Relaxed surfaces of YTh5 (P-3m1)

Miller indices refer to the conventional cell with roughly a = 3.6 Å, c = 35.2 Å. A slab's termination, or an adsorbate's site, needn't be the most stable one. Unless it was free, the lattice is the bulk crystal's, which may come from another functional.

A (10-14) slab (40 Th and 8 Y atoms, net moment 0.4 μB), relaxed in r2SCAN:
48
Lattice="3.5744 0 0 0 37.1727 0 0 0 24.415" pbc="T T F"
Y 0 30.916 7.811
Y 1.787 34.156 7.788
Th 0 0.105 7.856
Th 1.787 3.151 7.868
Th 0 6.244 7.882
Th 1.787 9.333 7.909
Th 0 12.423 7.927
Th 1.787 15.513 7.947
Th 0 18.605 7.982
Th 1.787 21.695 7.995
Th 0 24.779 8.032
Th 1.787 27.774 7.967
Y 0 33.099 10.644
Th 0 2.092 10.711
Th 1.787 5.195 10.725
Th 0 8.286 10.75
Y 1.787 29.912 10.69
Th 1.787 36.166 10.67
Th 1.787 11.376 10.766
Th 0 14.468 10.788
Th 1.787 17.558 10.811
Th 0 20.655 10.834
Th 1.787 23.752 10.874
Th 0 26.862 10.868
Th 1.787 1.047 13.541
Th 0 35.11 13.547
Th 0 4.144 13.581
Th 1.787 7.241 13.604
Th 0 10.331 13.627
Th 1.787 13.423 13.649
Th 0 16.513 13.665
Th 1.787 19.604 13.69
Th 0 22.707 13.704
Th 1.787 25.806 13.745
Y 1.787 32.059 13.725
Y 0 28.873 13.771
Th 0 0.02 16.383
Th 1.787 3.104 16.42
Th 0 6.194 16.433
Th 1.787 34.198 16.448
Th 1.787 9.286 16.468
Th 0 12.376 16.488
Th 1.787 15.466 16.506
Th 0 18.555 16.533
Th 1.787 21.648 16.547
Th 0 24.694 16.559
Y 1.787 27.816 16.627
Y 0 31.056 16.604

A (0001) slab (10 Th and 2 Y atoms, net moment 0.6 μB), relaxed in r2SCAN:
12
Lattice="3.5744 0 0 -1.7872 3.0956 0 0 0 47.6511" pbc="T T F"
Y 0 2.064 7.89
Th 0 0 10.729
Th 1.787 1.032 13.612
Th 0 2.064 16.531
Th 0 0 19.45
Th 1.787 1.032 22.366
Th 0 2.064 25.285
Th 0 0 28.201
Th 1.787 1.032 31.12
Th 0 2.064 34.04
Th 0 0 36.922
Y 1.787 1.032 39.762

A (01-18) slab (50 Th and 10 Y atoms, net moment 1.5 μB), relaxed in r2SCAN:
60
Lattice="3.5744 0 0 0 42.9159 0 0 0 25.7997" pbc="T T F"
Y 1.787 1.844 7.829
Y 1.787 41.052 7.805
Th 1.787 19.698 7.946
Th 1.787 23.183 7.91
Th 1.787 26.798 7.892
Th 1.787 30.296 7.855
Th 1.787 33.929 7.859
Th 1.787 37.395 7.87
Th 1.787 5.532 7.967
Th 1.787 12.574 8.024
Th 1.787 16.065 7.986
Th 1.787 8.989 8.054
Th 0 39.276 10.25
Y 0 42.856 10.234
Y 0 3.629 10.296
Th 0 25.006 10.347
Th 0 32.118 10.294
Th 0 35.687 10.346
Th 0 17.906 10.4
Th 0 21.467 10.429
Th 0 28.574 10.367
Th 0 7.212 10.473
Th 0 10.781 10.478
Th 0 14.347 10.497
Th 1.787 33.895 12.825
Th 1.787 37.489 12.789
Th 1.787 41.018 12.782
Y 1.787 1.715 12.897
Y 1.787 5.43 12.902
Th 1.787 19.69 12.931
Th 1.787 23.266 12.929
Th 1.787 26.795 12.871
Th 1.787 30.371 12.869
Th 1.787 9.043 13.018
Th 1.787 12.572 13.01
Th 1.787 16.166 12.975
Th 0 35.714 15.303
Th 0 39.28 15.321
Th 0 42.849 15.327
Th 0 21.487 15.432
Th 0 28.594 15.371
Th 0 32.155 15.399
Y 0 3.516 15.504
Th 0 10.785 15.55
Th 0 14.374 15.453
Th 0 17.943 15.505
Th 0 25.055 15.453
Y 0 7.205 15.566
Th 1.787 41.072 17.746
Th 1.787 1.613 17.832
Th 1.787 33.996 17.813
Th 1.787 37.487 17.775
Th 1.787 12.666 17.929
Th 1.787 16.132 17.941
Th 1.787 19.765 17.944
Th 1.787 23.263 17.907
Th 1.787 26.878 17.89
Th 1.787 30.363 17.853
Y 1.787 5.301 17.97
Y 1.787 9.009 17.995

A (10-13) slab (40 Th and 8 Y atoms, net moment 2.4 μB), relaxed in r2SCAN:
48
Lattice="3.5744 0 0 1.7872 36.2593 0 0 0 27.365" pbc="T T F"
Y 3.576 31.678 7.903
Th 1.788 28.729 8.263
Th 3.576 25.724 8.583
Th 1.789 22.664 8.789
Th 3.577 19.604 9.011
Th 1.791 16.529 9.207
Th 3.573 13.462 9.412
Th 1.79 10.381 9.623
Th 3.572 7.312 9.823
Th 1.785 4.214 10.058
Th 3.574 1.192 10.248
Y 3.57 34.306 10.447
Y 1.79 31.103 10.802
Th 3.578 28.052 11.221
Th 1.789 24.965 11.485
Th 3.577 21.881 11.704
Th 1.789 18.797 11.908
Th 3.579 15.719 12.119
Th 1.785 12.638 12.318
Th 3.578 9.56 12.533
Th 1.786 6.478 12.732
Th 3.574 3.381 12.972
Th 1.784 0.299 13.164
Y 1.784 33.506 13.454
Y 3.577 30.291 13.911
Th 1.79 27.239 14.201
Th 3.575 24.157 14.393
Th 1.789 21.06 14.633
Th 3.57 17.978 14.832
Th 1.789 14.9 15.047
Th 3.57 11.819 15.246
Th 1.786 8.742 15.456
Th 3.572 5.657 15.661
Th 1.786 2.573 15.88
Th 1.784 35.745 16.144
Y 3.572 32.694 16.563
Y 1.791 29.491 16.918
Th 3.575 26.346 17.117
Th 1.789 23.324 17.307
Th 3.577 20.227 17.542
Th 1.784 17.157 17.742
Th 3.576 14.076 17.953
Th 1.784 11.009 18.158
Th 3.572 7.934 18.354
Th 1.785 4.874 18.576
Th 3.573 1.814 18.782
Th 3.574 35.068 19.102
Y 1.785 32.119 19.462

A (01-17) slab (40 Th and 8 Y atoms, net moment 1.9 μB), relaxed in r2SCAN:
48
Lattice="3.5744 0 0 -1.7872 41.2072 0 0 0 25.9282" pbc="T T F"
Th 1.787 16.969 8.071
Th 1.787 20.39 8.273
Th 1.787 23.87 8.485
Th 1.787 27.379 8.693
Th 1.787 30.827 8.811
Y 1.787 34.425 8.96
Y 1.787 38.094 9.152
Th 0 0.561 9.418
Th 0 3.961 9.626
Th 0 7.547 9.741
Th 0 11.063 9.909
Th 0 14.698 9.953
Th 0 18.47 10.627
Th 0 21.997 10.85
Th 0 25.484 11.048
Th 0 29.038 11.216
Th 0 32.553 11.294
Y 0 36.117 11.471
Y 0 39.78 11.664
Th 1.787 2.11 12.011
Th 1.787 5.646 12.103
Th 1.787 9.2 12.269
Th 1.787 12.779 12.36
Th 1.787 16.291 12.627
Th 1.787 20.033 13.301
Th 1.787 23.545 13.569
Th 1.787 27.124 13.659
Th 1.787 30.678 13.826
Th 1.787 34.213 13.917
Y 1.787 37.751 14.265
Y 0 0.207 14.457
Th 0 3.771 14.634
Th 0 7.286 14.712
Th 0 10.84 14.881
Th 0 14.327 15.078
Th 0 17.853 15.301
Th 0 21.626 15.975
Th 0 25.261 16.019
Th 0 28.777 16.187
Th 0 32.362 16.303
Th 0 35.762 16.511
Y 0 39.437 16.776
Y 1.787 1.899 16.969
Th 1.787 5.497 17.117
Th 1.787 8.944 17.235
Th 1.787 12.453 17.443
Th 1.787 15.934 17.655
Th 1.787 19.355 17.857

A (01-17) slab (60 Th and 12 Y atoms, net moment 1.3 μB), relaxed in r2SCAN:
72
Lattice="3.5744 0 0 -1.7872 41.2072 0 0 0 31.1943" pbc="T T F"
Th 1.787 16.865 8.006
Th 1.787 20.295 8.176
Th 1.787 23.814 8.354
Th 1.787 27.368 8.579
Th 1.787 30.816 8.76
Y 1.787 34.425 8.9
Y 1.787 38.121 9.082
Th 0 0.612 9.403
Th 0 4.027 9.695
Th 0 7.593 9.872
Th 0 11.096 10.084
Th 0 14.741 10.103
Th 0 18.401 10.546
Th 0 21.93 10.728
Th 0 25.45 10.922
Th 0 28.994 11.147
Th 0 32.541 11.25
Y 0 36.129 11.401
Y 0 39.777 11.612
Th 1.787 2.122 12.022
Th 1.787 5.667 12.226
Th 1.787 9.203 12.44
Th 1.787 12.819 12.543
Th 1.787 16.376 12.783
Th 1.787 20.012 13.146
Th 1.787 23.534 13.389
Th 1.787 27.07 13.572
Th 1.787 30.633 13.749
Th 1.787 34.175 13.885
Y 1.787 37.735 14.151
Y 0 0.192 14.362
Th 0 3.778 14.661
Th 0 7.261 14.885
Th 0 10.855 15.025
Th 0 14.399 15.201
Th 0 17.974 15.421
Th 0 21.605 15.774
Th 0 25.181 15.993
Th 0 28.725 16.169
Th 0 32.319 16.309
Th 0 35.801 16.533
Y 0 39.387 16.833
Y 1.787 1.845 17.044
Th 1.787 5.405 17.309
Th 1.787 8.947 17.446
Th 1.787 12.509 17.622
Th 1.787 16.045 17.805
Th 1.787 19.568 18.048
Th 1.787 23.203 18.412
Th 1.787 26.761 18.651
Th 1.787 30.376 18.755
Th 1.787 33.912 18.969
Th 1.787 37.457 19.172
Y 1.787 41.009 19.582
Y 0 3.451 19.794
Th 0 7.038 19.944
Th 0 10.585 20.047
Th 0 14.129 20.273
Th 0 17.65 20.467
Th 0 21.178 20.649
Th 0 24.838 21.091
Th 0 28.483 21.111
Th 0 31.987 21.322
Th 0 35.552 21.5
Th 0 38.967 21.791
Y 1.787 1.459 22.113
Y 1.787 5.154 22.295
Th 1.787 8.763 22.434
Th 1.787 12.211 22.616
Th 1.787 15.765 22.84
Th 1.787 19.284 23.018
Th 1.787 22.714 23.188

A (10-16) slab (40 Th and 8 Y atoms, net moment 0.6 μB), relaxed in r2SCAN with the first 24 atoms held:
48
Lattice="3.5744 0 0 0 39.6669 0 0 0 28.7945" pbc="T T F"
Th 1.787 8.566 11.898
Th 0 28.365 11.88
Th 1.787 31.396 12.319
Th 0 11.623 12.351
Th 1.787 14.682 12.804
Y 0 34.468 12.779
Th 0 17.738 13.256
Y 1.787 37.619 13.281
Th 0 1.024 13.741
Th 1.787 20.797 13.709
Th 1.787 4.055 14.179
Th 0 23.854 14.161
Th 0 7.116 14.634
Th 1.787 26.915 14.615
Th 1.787 10.173 15.086
Th 0 29.947 15.054
Th 0 13.232 15.539
Y 1.787 33.019 15.514
Th 1.787 16.289 15.991
Y 0 36.169 16.016
Th 0 19.348 16.444
Th 1.787 39.241 16.476
Th 0 2.605 16.914
Th 1.787 22.405 16.896
Y 1.787 1.024 7.935
Th 0 3.954 8.384
Th 1.787 6.935 8.845
Th 0 10.011 9.228
Th 1.787 13.058 9.693
Th 0 16.115 10.14
Y 0 39.059 10.497
Th 1.787 19.172 10.591
Th 1.787 2.397 11.018
Th 0 22.226 11.047
Th 0 5.467 11.512
Th 1.787 25.299 11.493
Th 1.787 5.672 17.301
Th 0 25.503 17.283
Th 0 8.744 17.747
Th 1.787 28.573 17.776
Th 1.787 11.798 18.204
Y 0 31.578 18.297
Th 0 14.855 18.655
Th 1.787 17.912 19.102
Th 0 20.96 19.566
Th 1.787 24.035 19.95
Th 0 27.016 20.411
Y 1.787 29.946 20.859

A (01-19) slab (50 Th and 10 Y atoms, net moment 2 μB), relaxed in r2SCAN:
60
Lattice="3.5744 0 0 -1.7872 44.7736 0 0 0 27.4735" pbc="T T F"
Y 0 27.294 7.762
Th 0 23.808 8.013
Th 0 20.356 8.214
Th 0 16.747 8.411
Th 0 13.273 8.636
Th 0 9.68 8.848
Th 0 6.175 9.083
Th 0 2.563 9.334
Th 1.787 43.83 9.573
Th 1.787 36.832 9.923
Th 1.787 40.252 9.852
Y 1.787 33.15 9.999
Y 1.787 29.376 10.088
Th 1.787 25.822 10.305
Th 1.787 22.269 10.586
Th 1.787 18.703 10.753
Th 1.787 15.18 11.015
Th 1.787 11.628 11.191
Th 1.787 8.097 11.448
Th 1.787 4.538 11.639
Th 1.787 0.985 11.924
Th 0 42.19 12.15
Y 0 35.062 12.352
Th 0 38.614 12.374
Y 0 31.393 12.49
Th 0 27.757 12.685
Th 0 24.223 12.937
Th 0 20.637 13.173
Th 0 17.116 13.42
Th 0 13.551 13.619
Th 0 10.034 13.854
Th 0 6.47 14.053
Th 0 2.949 14.3
Th 1.787 44.136 14.536
Th 1.787 40.602 14.789
Y 1.787 36.966 14.984
Th 1.787 29.745 15.099
Y 1.787 33.297 15.122
Th 1.787 26.169 15.324
Th 1.787 22.601 15.55
Th 1.787 19.048 15.834
Th 1.787 15.488 16.025
Th 1.787 11.958 16.283
Th 1.787 8.405 16.459
Th 1.787 4.883 16.72
Th 1.787 1.316 16.887
Th 0 42.537 17.168
Y 0 38.983 17.385
Y 0 35.209 17.474
Th 0 28.107 17.621
Th 0 31.527 17.55
Th 0 24.529 17.901
Th 0 21.023 18.139
Th 0 17.411 18.39
Th 0 13.905 18.626
Th 0 10.313 18.837
Th 0 6.838 19.063
Th 0 3.23 19.26
Th 1.787 44.551 19.46
Y 1.787 41.065 19.712

A (0 1 -1 10) slab (50 Th and 10 Y atoms, net moment 2.7 μB), relaxed in r2SCAN:
60
Lattice="3.5744 0 0 0 46.7626 0 0 0 29.0897" pbc="T T F"
Y 0 26.186 7.765
Th 0 22.721 8.197
Th 0 19.305 8.582
Th 0 15.744 8.963
Th 0 12.282 9.37
Th 0 8.722 9.759
Y 1.787 28.353 9.882
Th 0 5.234 10.182
Th 1.787 24.854 10.39
Th 0 1.65 10.613
Th 1.787 21.344 10.855
Th 0 44.878 11.089
Th 1.787 17.805 11.214
Th 0 41.371 11.541
Th 1.787 14.315 11.647
Th 0 37.909 11.833
Th 1.787 10.781 12.009
Y 0 34.323 12.064
Y 0 30.561 12.345
Th 1.787 7.279 12.441
Th 0 26.962 12.601
Th 1.787 3.736 12.822
Th 0 23.425 13.109
Th 1.787 0.209 13.287
Th 0 19.869 13.524
Th 1.787 43.407 13.755
Th 0 16.373 13.963
Th 1.787 39.87 14.14
Th 0 12.834 14.332
Y 1.787 36.267 14.402
Y 1.787 32.668 14.688
Th 0 9.339 14.758
Th 1.787 29.065 14.95
Th 0 5.8 15.126
Th 1.787 25.528 15.334
Th 0 2.303 15.566
Th 1.787 21.964 15.803
Th 0 45.511 15.981
Th 1.787 18.437 16.267
Th 0 41.973 16.489
Th 1.787 14.893 16.648
Y 0 38.374 16.745
Y 0 34.612 17.026
Th 1.787 11.392 17.08
Th 0 31.026 17.257
Th 1.787 7.858 17.443
Th 0 27.564 17.549
Th 1.787 4.368 17.876
Th 0 24.057 18.001
Th 1.787 0.828 18.235
Th 0 20.523 18.477
Th 1.787 44.081 18.699
Th 0 16.939 18.908
Y 1.787 40.582 19.207
Th 0 13.45 19.33
Th 0 9.89 19.72
Th 0 6.429 20.126
Th 0 2.868 20.507
Th 0 46.214 20.893
Y 0 42.749 21.324

A (10-11) slab (40 Th and 8 Y atoms, net moment 2.4 μB), relaxed in r2SCAN:
48
Lattice="3.5744 0 0 1.7872 35.1863 0 0 0 31.8189" pbc="T T F"
Th 3.574 30.277 8.165
Th 1.787 27.471 8.782
Th 3.574 24.545 9.609
Y 3.574 33.069 10.189
Th 1.787 21.562 10.325
Th 3.574 18.589 11.045
Th 1.787 30.216 11.139
Th 1.787 15.604 11.748
Th 3.574 27.259 11.819
Y 1.787 0.707 12.366
Th 3.574 12.61 12.474
Th 1.787 24.259 12.602
Th 1.787 9.61 13.19
Y 1.787 32.965 13.231
Th 3.574 21.278 13.323
Th 3.574 6.6 13.938
Th 1.787 18.289 14.048
Th 3.574 29.959 14.168
Th 1.787 3.64 14.604
Th 3.574 15.293 14.75
Th 1.787 26.976 14.854
Y 3.574 0.62 15.385
Th 1.787 12.3 15.479
Th 3.574 23.98 15.626
Th 3.574 9.3 16.192
Th 1.787 20.98 16.34
Y 3.574 32.66 16.434
Th 1.787 6.303 16.965
Th 3.574 17.987 17.069
Th 1.787 29.64 17.215
Th 3.574 3.321 17.651
Th 1.787 14.991 17.771
Th 3.574 26.68 17.881
Th 3.574 12.002 18.496
Y 1.787 0.315 18.588
Th 1.787 23.67 18.629
Th 1.787 9.021 19.217
Th 3.574 20.67 19.344
Y 1.787 32.573 19.453
Th 3.574 6.021 19.999
Th 1.787 17.676 20.071
Th 1.787 3.064 20.68
Th 3.574 14.691 20.774
Th 1.787 11.718 21.494
Y 3.574 0.211 21.63
Th 3.574 8.735 22.21
Th 1.787 5.809 23.037
Th 3.574 3.003 23.653

A (10-12) slab (40 Th and 8 Y atoms, net moment 1.9 μB), relaxed in r2SCAN with the first 22 atoms held:
48
Lattice="3.5744 0 0 0 35.5924 0 0 0 29.8643" pbc="T T F"
Th 1.787 5.237 12.395
Th 0 22.995 12.388
Th 0 2.218 12.909
Th 1.787 19.947 12.897
Th 0 16.897 13.406
Y 1.787 34.745 13.416
Th 1.787 13.849 13.916
Y 0 31.593 13.907
Th 0 10.799 14.425
Th 1.787 28.529 14.413
Th 1.787 7.751 14.934
Th 0 25.509 14.928
Th 0 4.698 15.443
Th 1.787 22.457 15.436
Th 0 19.409 15.946
Th 1.787 1.679 15.958
Th 1.787 16.358 16.455
Y 0 34.207 16.464
Th 0 13.311 16.964
Y 1.787 31.055 16.955
Th 1.787 10.261 17.473
Th 0 27.99 17.462
Y 0 32.487 7.942
Th 1.787 29.552 8.416
Th 0 26.568 8.964
Th 1.787 23.528 9.42
Th 0 20.484 9.937
Th 1.787 17.434 10.434
Y 0 35.116 10.38
Y 1.787 32.112 10.843
Th 0 14.388 10.941
Th 0 29.097 11.405
Th 1.787 11.344 11.456
Th 1.787 26.037 11.926
Th 0 8.279 11.953
Th 0 7.222 17.935
Th 1.787 24.976 17.898
Th 1.787 4.166 18.45
Th 0 21.912 18.415
Th 0 1.122 18.894
Th 1.787 18.865 18.916
Th 0 15.817 19.431
Y 1.787 33.792 19.505
Th 1.787 12.766 19.934
Th 0 9.714 20.432
Th 1.787 6.664 20.895
Th 0 3.641 21.447
Th 1.787 0.76 21.834

A (01-17) slab (40 Th and 8 Y atoms, net moment 2.5 μB), relaxed in r2SCAN:
48
Lattice="3.5744 0 0 -1.7872 41.2072 0 0 0 25.9841" pbc="T T F"
Y 1.789 2.113 7.964
Th 1.789 5.598 8.33
Th 1.788 9.049 8.576
Th 1.788 12.568 8.76
Th 1.788 16.082 8.911
Th 1.788 19.615 9.074
Th 1.788 23.142 9.223
Th 1.787 26.689 9.385
Th 1.786 30.215 9.532
Th 1.788 33.789 9.715
Th 1.787 37.264 9.881
Y 1.787 41.012 10.022
Y 0.002 3.544 10.555
Th 0.001 7.141 10.909
Th 0.001 10.653 11.118
Th 0.001 14.203 11.286
Th 0.001 17.728 11.431
Th 0 21.268 11.594
Th 0 24.802 11.739
Th -0.001 28.344 11.907
Th -0.001 31.878 12.044
Th 0 35.426 12.256
Th -0.002 38.974 12.368
Y 1.787 1.285 12.729
Y 1.788 5.227 13.255
Th 1.789 8.745 13.616
Th 1.788 12.293 13.728
Th 1.788 15.84 13.94
Th 1.788 19.374 14.078
Th 1.787 22.916 14.245
Th 1.787 26.45 14.39
Th 1.787 29.991 14.553
Th 1.787 33.516 14.698
Th 1.786 37.066 14.866
Th 1.786 40.578 15.075
Y -0.002 2.967 15.429
Y 0.001 6.707 15.962
Th 0.001 10.454 16.103
Th -0.001 13.929 16.269
Th 0.001 17.503 16.452
Th 0.001 21.029 16.599
Th 0 24.576 16.761
Th -0.001 28.103 16.91
Th -0.001 31.637 17.073
Th -0.001 35.15 17.224
Th -0.001 38.669 17.409
Th 1.785 0.913 17.654
Y 1.785 4.398 18.021

A (01-17) slab (60 Th and 12 Y atoms, net moment 0.9 μB), relaxed in r2SCAN:
72
Lattice="3.5744 0 0 -1.7872 41.2072 0 0 0 31.2501" pbc="T T F"
Y 1.787 2.066 7.855
Th 1.785 5.586 8.194
Th 1.789 9.03 8.488
Th 1.788 12.562 8.696
Th 1.787 16.063 8.9
Th 1.786 19.608 9.069
Th 1.793 23.144 9.235
Th 1.787 26.703 9.418
Th 1.784 30.233 9.583
Th 1.79 33.821 9.788
Th 1.792 37.29 9.967
Y 1.785 41.019 10.01
Y 0 3.528 10.418
Th 0.001 7.103 10.796
Th 0.002 10.633 11.048
Th 0 14.162 11.271
Th 0 17.71 11.438
Th 0.002 21.256 11.614
Th 0.001 24.795 11.776
Th 0 28.347 11.965
Th 0 31.894 12.12
Th 0.001 35.449 12.347
Th 0.003 39.022 12.45
Y 1.786 1.358 12.725
Y 1.789 5.165 13.104
Th 1.788 8.734 13.472
Th 1.787 12.224 13.716
Th 1.787 15.795 13.91
Th 1.789 19.341 14.07
Th 1.786 22.894 14.256
Th 1.786 26.434 14.419
Th 1.786 29.989 14.603
Th 1.787 33.526 14.767
Th 1.787 37.1 14.944
Th 1.788 40.629 15.135
Y -0.002 3.021 15.423
Y 0.002 6.745 15.828
Th 0 10.345 16.115
Th 0 13.874 16.306
Th 0.001 17.448 16.483
Th 0.002 20.985 16.647
Th 0.001 24.54 16.831
Th 0.001 28.08 16.994
Th -0.001 31.633 17.18
Th 0 35.179 17.34
Th 0.001 38.75 17.534
Th 1.787 1.033 17.778
Y 1.786 4.602 18.146
Y 1.789 8.409 18.525
Th 1.784 11.952 18.8
Th 1.787 15.525 18.903
Th 1.787 19.08 19.13
Th 1.788 22.627 19.285
Th 1.786 26.179 19.474
Th 1.785 29.718 19.636
Th 1.787 33.264 19.812
Th 1.787 36.812 19.979
Th 1.786 40.341 20.203
Th -0.001 2.664 20.454
Y 0 6.239 20.832
Y 0.003 9.955 21.24
Th -0.005 13.684 21.283
Th -0.003 17.153 21.462
Th 0.003 20.741 21.667
Th 0 24.271 21.832
Th -0.005 27.83 22.016
Th 0.002 31.367 22.181
Th 0 34.911 22.35
Th 0 38.412 22.554
Th 1.785 0.737 22.762
Th 1.789 4.181 23.056
Y 1.787 7.701 23.395

A (01-19) slab (50 Th and 10 Y atoms, net moment 1.2 μB), relaxed in r2SCAN:
60
Lattice="3.5744 0 0 -1.7872 44.7736 0 0 0 27.5396" pbc="T T F"
Th 0 13.683 8.03
Th 0 10.226 8.208
Th 0 6.735 8.419
Th 0 3.196 8.642
Th 1.787 44.523 8.726
Y 1.787 40.853 8.771
Y 1.787 37.14 8.952
Th 1.787 33.514 9.217
Th 1.787 29.966 9.491
Th 1.787 26.425 9.701
Th 1.787 22.903 9.92
Th 1.787 15.803 10.139
Th 1.787 19.4 10.109
Th 1.787 12.145 10.561
Th 1.787 8.638 10.786
Th 1.787 5.096 10.984
Th 1.787 1.545 11.152
Y 0 42.754 11.156
Y 0 39.093 11.274
Th 0 35.525 11.496
Th 0 31.954 11.776
Th 0 28.342 12.056
Th 0 24.797 12.279
Th 0 21.277 12.474
Th 0 17.694 12.568
Th 0 14.153 12.801
Th 0 10.562 13.183
Th 0 7.018 13.411
Th 0 3.505 13.611
Y 1.787 44.687 13.679
Th 1.787 37.416 13.929
Y 1.787 41.008 13.86
Th 1.787 33.904 14.129
Th 1.787 30.359 14.356
Th 1.787 26.769 14.739
Th 1.787 23.227 14.971
Th 1.787 19.644 15.066
Th 1.787 16.124 15.261
Th 1.787 12.579 15.483
Th 1.787 8.967 15.763
Th 1.787 5.396 16.043
Y 1.787 1.828 16.265
Th 0 39.376 16.388
Y 0 42.941 16.384
Th 0 35.825 16.556
Th 0 32.283 16.754
Th 0 28.776 16.979
Th 0 21.521 17.431
Th 0 25.119 17.401
Th 0 18.018 17.62
Th 0 14.496 17.838
Th 0 10.955 18.049
Th 0 7.407 18.322
Y 0 3.781 18.588
Y 0 0.068 18.768
Th 1.787 41.172 18.813
Th 1.787 37.725 18.897
Th 1.787 34.186 19.121
Th 1.787 30.695 19.331
Th 1.787 27.238 19.51

A (01-16) slab (40 Th and 8 Y atoms, net moment 2.7 μB), relaxed in r2SCAN:
48
Lattice="3.5744 0 0 0 39.6669 0 0 0 26.1218" pbc="T T F"
Th 0 29.458 8.005
Th 1.787 9.703 8.194
Th 0 32.813 8.372
Th 1.787 13.068 8.545
Y 0 36.392 8.78
Th 1.787 16.58 8.916
Y 0 0.32 9.229
Th 1.787 20.046 9.274
Th 1.787 23.561 9.609
Th 0 3.954 9.734
Th 1.787 27.126 9.806
Th 0 7.396 10.042
Th 1.787 30.84 10.636
Th 0 11.08 10.844
Th 1.787 34.362 10.98
Th 0 14.586 11.172
Y 1.787 37.869 11.434
Th 0 18.059 11.556
Y 1.787 1.832 11.835
Th 0 21.575 11.864
Th 0 25.127 12.16
Th 1.787 5.37 12.371
Th 0 28.59 12.548
Th 1.787 8.838 12.807
Th 0 32.278 13.315
Th 1.787 12.526 13.574
Th 0 35.746 13.751
Th 1.787 15.989 13.962
Th 1.787 19.541 14.258
Y 0 39.284 14.287
Th 1.787 23.057 14.566
Y 0 3.247 14.688
Th 1.787 26.531 14.95
Th 0 6.754 15.142
Th 1.787 30.036 15.278
Th 0 10.277 15.486
Th 1.787 33.72 16.08
Th 0 13.99 16.316
Th 1.787 37.162 16.387
Th 0 17.555 16.512
Th 0 21.07 16.848
Y 1.787 1.129 16.893
Th 0 24.536 17.206
Y 1.787 4.724 17.342
Th 0 28.048 17.577
Th 1.787 8.303 17.75
Th 0 31.414 17.928
Th 1.787 11.659 18.117

A (10-12) slab (40 Th and 8 Y atoms, net moment 1.4 μB), relaxed in r2SCAN:
48
Lattice="3.5744 0 0 0 35.5924 0 0 0 27.3224" pbc="T T F"
Y 0 32.486 7.913
Th 1.787 14.808 8.067
Th 0 11.896 8.381
Th 1.787 29.563 8.507
Th 1.787 8.896 8.904
Th 0 26.596 9.055
Th 0 5.832 9.38
Th 1.787 23.548 9.511
Th 1.787 2.837 9.806
Th 0 20.509 9.964
Th 1.787 17.468 10.277
Y 0 35.309 10.256
Y 1.787 32.144 10.847
Th 0 14.414 10.975
Th 1.787 11.372 11.404
Th 0 29.133 11.508
Th 0 8.307 11.867
Th 1.787 26.075 12.011
Th 1.787 5.238 12.353
Th 0 23.012 12.475
Th 0 2.18 12.78
Th 1.787 19.946 12.925
Th 0 16.921 13.332
Y 1.787 34.754 13.316
Th 1.787 13.825 13.99
Y 0 31.585 14.006
Th 0 10.801 14.397
Th 1.787 28.566 14.543
Th 1.787 7.735 14.848
Th 0 25.509 14.97
Th 0 4.671 15.311
Th 1.787 22.44 15.455
Th 1.787 1.613 15.814
Th 0 19.375 15.919
Th 1.787 16.333 16.347
Y 0 34.194 16.476
Th 0 13.279 17.045
Y 1.787 31.03 17.066
Th 1.787 10.238 17.359
Th 0 27.909 17.517
Th 0 7.198 17.811
Th 1.787 24.915 17.943
Th 1.787 4.15 18.267
Th 0 21.851 18.418
Th 0 1.183 18.816
Th 1.787 18.85 18.941
Th 0 15.939 19.255
Y 1.787 33.852 19.409

A (0 1 -1 10) slab (50 Th and 10 Y atoms, net moment 1.9 μB), relaxed in r2SCAN:
60
Lattice="3.5744 0 0 0 46.7626 0 0 0 26.8398" pbc="T T F"
Y 1.787 36.505 7.775
Th 0 13.231 8.019
Th 1.787 33.058 8.199
Th 0 9.794 8.381
Th 1.787 29.542 8.676
Th 0 6.289 8.785
Th 1.787 26.049 9.069
Th 0 2.778 9.24
Th 1.787 22.548 9.453
Th 0 46.131 9.477
Y 0 42.491 9.725
Th 1.787 19.068 9.818
Th 1.787 15.467 10.007
Y 0 38.725 9.976
Th 0 35.186 10.395
Th 1.787 11.832 10.628
Th 0 31.664 10.842
Th 1.787 8.335 11.026
Th 0 28.078 11.336
Th 1.787 4.809 11.462
Th 0 24.557 11.721
Th 1.787 1.262 11.843
Y 1.787 44.499 12
Th 0 21.059 12.089
Th 0 17.479 12.347
Y 1.787 40.846 12.291
Th 1.787 37.257 12.661
Th 0 13.965 12.751
Th 1.787 33.748 13.105
Th 0 10.389 13.323
Th 1.787 30.226 13.517
Th 0 6.867 13.735
Th 1.787 26.65 14.089
Th 0 3.358 14.179
Th 1.787 23.136 14.493
Y 0 46.532 14.549
Th 1.787 19.556 14.751
Y 0 42.879 14.84
Th 0 39.353 14.997
Th 1.787 16.058 15.119
Th 0 35.806 15.378
Th 1.787 12.537 15.504
Th 0 32.28 15.814
Th 1.787 8.952 15.998
Th 0 28.783 16.212
Th 1.787 5.429 16.445
Th 0 25.148 16.833
Y 1.787 1.89 16.863
Th 0 21.547 17.022
Y 1.787 44.886 17.115
Th 0 18.067 17.387
Th 1.787 41.247 17.363
Th 1.787 37.837 17.6
Th 0 14.566 17.771
Th 1.787 34.326 18.054
Th 0 11.073 18.164
Th 1.787 30.821 18.459
Th 0 7.557 18.641
Th 1.787 27.384 18.821
Y 0 4.11 19.065
